Relaxed structures from a DFT study of the gas-phase abstraction CoCl2 + CH3 → CoCl + CH3Cl

They can include metastable forms and fragments. Learned potentials proposed many of the starting structures.

A free molecule (1 Cl and 1 Co atoms, triplet), relaxed in ωB97X-D3(BJ):
2
pbc="F F F"
Co -0.576 -0.525 -0.707
Cl 0.576 0.525 0.707

The reactants' complex (1 C, 2 Cl, 1 Co and 3 H atoms, triplet), relaxed in ωB97X-D3(BJ):
7
pbc="F F F"
Co -0.247 -0.94 0.63
Cl 0.223 -0.097 2.508
Cl -0.84 -2.262 -0.897
C 0.172 0.661 -0.463
H -0.014 0.375 -1.502
H 1.224 0.852 -0.218
H -0.518 1.412 -0.059
